Relaxed surfaces of GaHf3N2 (P63/mmc)

Miller indices refer to the conventional cell with roughly a = 3.2 Å, c = 19.3 Å. A slab's termination, or an adsorbate's site, needn't be the most stable one. Unless it was free, the lattice is the bulk crystal's, which may come from another functional.

A (0001) slab with N added as an adsorbate (Ga6Hf18N13), relaxed in r2SCAN with the first 27 atoms held:
37
Lattice="0 5.5103 0 -4.772 2.7551 0 0 0 32.0862" pbc="T T F"
Ga 0 0 6.248
Ga -1.591 2.755 6.248
Ga -3.181 5.51 6.248
Hf -1.591 0.918 8.418
Hf -3.181 3.674 8.418
Hf 0 3.674 8.418
N -3.181 1.837 9.785
N 0 1.837 9.785
N -1.591 4.592 9.785
Hf 0 0 11.07
Hf -1.591 2.755 11.07
Hf -3.181 5.51 11.07
N -1.591 0.918 12.355
N -3.181 3.674 12.355
N 0 3.674 12.355
Hf -3.181 1.837 13.696
Hf 0 1.837 13.696
Hf -1.591 4.592 13.696
Ga 0 0 15.89
Ga -1.591 2.755 15.89
Ga -3.181 5.51 15.89
Hf -3.181 1.837 18.084
Hf 0 1.837 18.084
Hf -1.591 4.592 18.084
N -1.591 0.918 19.425
N -3.181 3.674 19.425
N 0 3.674 19.425
Hf 0 0 20.674
Hf -1.591 2.755 20.687
Hf -3.182 5.51 20.687
N -0.001 1.806 22.014
N -3.209 1.853 22.014
N -1.564 4.608 22.014
Hf -1.534 0.886 23.383
Hf -3.24 3.641 23.385
Hf -0.001 3.741 23.385
N -0.002 0.001 24.394
